Relaxed structures from a DFT study of K on Zn's site in ZnO (P63mc)

They can include metastable forms and reference structures, such as a clean host or a free molecule. Learned potentials proposed many of the starting structures, and made any amorphous part.

A periodic cell (KO150Zn149, charge -1), relaxed in HSEsol:
300
Lattice="16.0773 0 0 -8.0386 13.9233 0 0 0 15.5023" pbc="T T T"
Zn 6.423 1.851 0
Zn 12.869 1.851 0
Zn -1.6 4.637 0
Zn 4.814 4.637 0
Zn 8.035 4.64 0.001
Zn 11.256 4.64 0.001
Zn -0.004 7.424 0.001
Zn 3.218 7.424 0.001
Zn 9.646 7.429 0.001
Zn -4.823 10.22 0
Zn -1.612 10.209 0.001
Zn 4.826 10.209 0.001
Zn 8.037 10.22 0
Zn -0.001 12.999 0.001
Zn 3.215 12.999 0.001
O -0.343 2.054 1.809
O 3.557 2.054 1.809
O -6.432 12.6 1.809
O 6.515 1.862 1.956
O 9.646 1.86 1.959
O 12.777 1.862 1.956
O 1.607 4.644 1.962
O 8.046 4.646 1.963
O 11.246 4.646 1.963
O -1.655 4.712 1.956
O 4.869 4.712 1.956
O -3.219 7.424 1.959
O 0.005 7.436 1.967
O 3.209 7.436 1.967
O 6.434 7.424 1.959
O 9.646 7.417 1.963
O -4.786 10.135 1.956
O 8 10.135 1.956
O -1.597 10.21 1.967
O 1.607 10.21 1.961
O 4.811 10.21 1.967
O -3.213 12.994 1.962
O 0.005 12.985 1.967
O 3.209 12.985 1.967
O 6.428 12.994 1.962
K 1.607 0.928 2.635
Zn 4.887 0.945 2.565
Zn 8.068 0.914 2.591
Zn 11.223 0.914 2.591
Zn 14.404 0.945 2.565
Zn 6.427 3.711 2.563
Zn 9.646 3.712 2.577
Zn 12.864 3.711 2.563
Zn -0.047 3.761 2.565
Zn 3.261 3.761 2.565
Zn -1.611 6.531 2.591
Zn 1.607 6.495 2.58
Zn 4.826 6.531 2.591
Zn 8.037 6.498 2.577
Zn 11.254 6.498 2.577
Zn -3.189 9.263 2.591
Zn 0.007 9.286 2.585
Zn 3.208 9.286 2.585
Zn 6.403 9.263 2.591
Zn 9.646 9.286 2.563
Zn -4.806 12.003 2.565
Zn 8.02 12.003 2.565
Zn -1.611 12.068 2.58
Zn 1.607 12.059 2.586
Zn 4.825 12.068 2.58
O 4.827 0.932 4.543
O 14.464 0.932 4.543
O -0.006 3.715 4.543
O 3.22 3.715 4.543
O 6.43 3.713 4.54
O 9.646 3.712 4.546
O 12.861 3.713 4.54
O 1.607 6.495 4.549
O 8.037 6.498 4.546
O 11.255 6.498 4.546
O 9.646 9.282 4.54
O -4.825 12.061 4.543
O -1.611 12.068 4.549
O 4.825 12.068 4.549
O 8.039 12.061 4.543
O 8.046 0.922 4.557
O 11.246 0.922 4.557
O -1.607 6.507 4.557
O 4.821 6.507 4.557
O -3.207 9.279 4.557
O 0.003 9.284 4.551
O 3.212 9.284 4.551
O 6.421 9.279 4.557
O 1.607 12.063 4.551
O 1.607 0.928 5.076
Zn -0.041 1.88 5.239
Zn 3.255 1.88 5.239
Zn 6.435 1.857 5.158
Zn 9.646 1.86 5.171
Zn 12.857 1.857 5.158
Zn -1.611 4.645 5.158
Zn 1.607 4.629 5.159
Zn 4.825 4.645 5.158
Zn 8.036 4.64 5.156
Zn 11.255 4.64 5.156
Zn -3.219 7.424 5.171
Zn 0.004 7.427 5.167
Zn 3.211 7.427 5.167
Zn 6.433 7.424 5.171
Zn 9.646 7.428 5.156
Zn -4.822 10.206 5.158
Zn -1.605 10.214 5.167
Zn 1.607 10.21 5.173
Zn 4.82 10.214 5.167
Zn 8.036 10.206 5.158
Zn -6.432 12.948 5.239
Zn -3.227 13.001 5.159
Zn -0.002 12.991 5.167
Zn 3.216 12.991 5.167
Zn 6.441 13.001 5.159
O 6.446 1.857 7.126
O 9.646 1.86 7.134
O 12.846 1.857 7.126
O 1.607 4.648 7.13
O 8.04 4.642 7.123
O 11.251 4.642 7.123
O -1.616 4.654 7.126
O 4.83 4.654 7.126
O -3.219 7.424 7.134
O -0.001 7.431 7.132
O 3.215 7.431 7.132
O 6.433 7.424 7.134
O 9.646 7.423 7.123
O -4.816 10.197 7.126
O -1.604 10.208 7.132
O 1.607 10.21 7.137
O 4.818 10.208 7.132
O 8.03 10.197 7.126
O -3.21 12.992 7.13
O 0.004 12.993 7.132
O 3.21 12.993 7.132
O 6.424 12.992 7.13
O -0.06 1.891 7.213
O 3.274 1.891 7.213
O -6.432 12.927 7.213
Zn 1.607 0.928 7.622
Zn 8.044 0.926 7.748
Zn 11.248 0.926 7.748
Zn 6.431 3.713 7.738
Zn 9.646 3.717 7.746
Zn 12.86 3.713 7.738
Zn -1.609 6.504 7.748
Zn 1.607 6.503 7.744
Zn 4.823 6.504 7.748
Zn 8.041 6.496 7.746
Zn 11.25 6.496 7.746
Zn -3.211 9.278 7.748
Zn 6.425 9.278 7.748
Zn 9.646 9.281 7.738
Zn -1.604 12.064 7.744
Zn 4.818 12.064 7.744
Zn 4.85 0.92 7.769
Zn 14.441 0.92 7.769
Zn -0.007 3.741 7.769
Zn 3.221 3.741 7.769
Zn 0.001 9.283 7.756
Zn 3.213 9.283 7.756
Zn -4.803 12.047 7.769
Zn 8.017 12.047 7.769
Zn 1.607 12.065 7.756
O 1.607 0.928 9.651
O 4.838 0.924 9.731
O 8.043 0.926 9.711
O 11.248 0.926 9.711
O 14.453 0.924 9.731
O -0.005 3.729 9.731
O 3.219 3.729 9.731
O 6.437 3.717 9.703
O 9.646 3.714 9.711
O 12.855 3.717 9.703
O -1.609 6.503 9.711
O 1.607 6.51 9.707
O 4.823 6.503 9.711
O 8.039 6.497 9.711
O 11.253 6.497 9.711
O -3.211 9.279 9.711
O 0.001 9.283 9.719
O 3.213 9.283 9.719
O 6.425 9.279 9.711
O 9.646 9.275 9.703
O -4.812 12.056 9.731
O -1.598 12.061 9.707
O 1.607 12.065 9.719
O 4.812 12.061 9.707
O 8.026 12.056 9.731
Zn 0.014 1.848 10.292
Zn 3.2 1.848 10.292
Zn 6.44 1.864 10.329
Zn 9.646 1.858 10.333
Zn 12.852 1.864 10.329
Zn -1.619 4.646 10.329
Zn 4.833 4.646 10.329
Zn 8.039 4.642 10.333
Zn 11.252 4.642 10.333
Zn 1.607 4.654 10.326
Zn -3.217 7.425 10.333
Zn -0.001 7.426 10.336
Zn 3.215 7.426 10.336
Zn 6.432 7.425 10.333
Zn 9.646 7.424 10.333
Zn -4.825 10.199 10.329
Zn -1.608 10.21 10.336
Zn 1.607 10.21 10.34
Zn 4.823 10.21 10.336
Zn 8.04 10.199 10.329
Zn -6.432 13.012 10.292
Zn -3.205 12.989 10.326
Zn 0 12.995 10.336
Zn 3.214 12.995 10.336
Zn 6.419 12.989 10.326
O 0.004 1.854 12.269
O 3.21 1.854 12.269
O 6.442 1.865 12.287
O 9.646 1.858 12.295
O 12.849 1.865 12.287
O -1.621 4.647 12.287
O 4.836 4.647 12.287
O 8.04 4.642 12.295
O 11.251 4.642 12.295
O 1.607 4.657 12.28
O -3.217 7.425 12.295
O 0 7.427 12.299
O 3.215 7.427 12.299
O 6.431 7.425 12.295
O 9.646 7.423 12.295
O -4.825 10.196 12.287
O -1.607 10.21 12.299
O 1.607 10.21 12.303
O 4.821 10.21 12.299
O 8.039 10.196 12.287
O -6.432 13 12.269
O -3.202 12.987 12.28
O 0 12.994 12.299
O 3.214 12.994 12.299
O 6.416 12.987 12.28
Zn 1.607 0.928 12.915
Zn 4.826 0.927 12.875
Zn 8.038 0.929 12.919
Zn 11.254 0.929 12.919
Zn 14.466 0.927 12.875
Zn -0.001 3.716 12.875
Zn 3.215 3.716 12.875
Zn 6.432 3.714 12.922
Zn 9.646 3.713 12.918
Zn 12.86 3.714 12.922
Zn -1.609 6.497 12.919
Zn 1.607 6.499 12.926
Zn 4.823 6.497 12.919
Zn 8.038 6.498 12.918
Zn 11.254 6.498 12.918
Zn -3.217 9.282 12.919
Zn -0.002 9.281 12.921
Zn 3.216 9.281 12.921
Zn 6.431 9.282 12.919
Zn 9.646 9.281 12.922
Zn -4.821 12.065 12.875
Zn -1.607 12.066 12.926
Zn 1.607 12.069 12.921
Zn 4.822 12.066 12.926
Zn 8.035 12.065 12.875
O 4.851 0.91 14.825
O 14.44 0.91 14.825
O 0.001 3.747 14.825
O 3.213 3.747 14.825
O -4.793 12.051 14.825
O 8.008 12.051 14.825
O 1.607 0.928 14.889
O 8.043 0.926 14.877
O 11.248 0.926 14.877
O 6.429 3.712 14.881
O 9.646 3.715 14.88
O 12.862 3.712 14.881
O -1.609 6.503 14.877
O 1.607 6.505 14.888
O 4.823 6.503 14.877
O 8.039 6.497 14.88
O 11.252 6.497 14.88
O -3.212 9.279 14.877
O -0.001 9.282 14.884
O 3.215 9.282 14.884
O 6.426 9.279 14.877
O 9.646 9.283 14.881
O -1.602 12.063 14.888
O 1.607 12.067 14.884
O 4.816 12.063 14.888
Zn -0.035 1.876 15.446
Zn 3.249 1.876 15.446
Zn -6.432 12.956 15.446
Zn 9.646 1.857 15.5
Zn 1.607 4.633 15.492
Zn -3.217 7.425 15.5
Zn 6.431 7.425 15.5
Zn 1.607 10.21 15.498
Zn -3.223 12.999 15.492
Zn 6.437 12.999 15.492
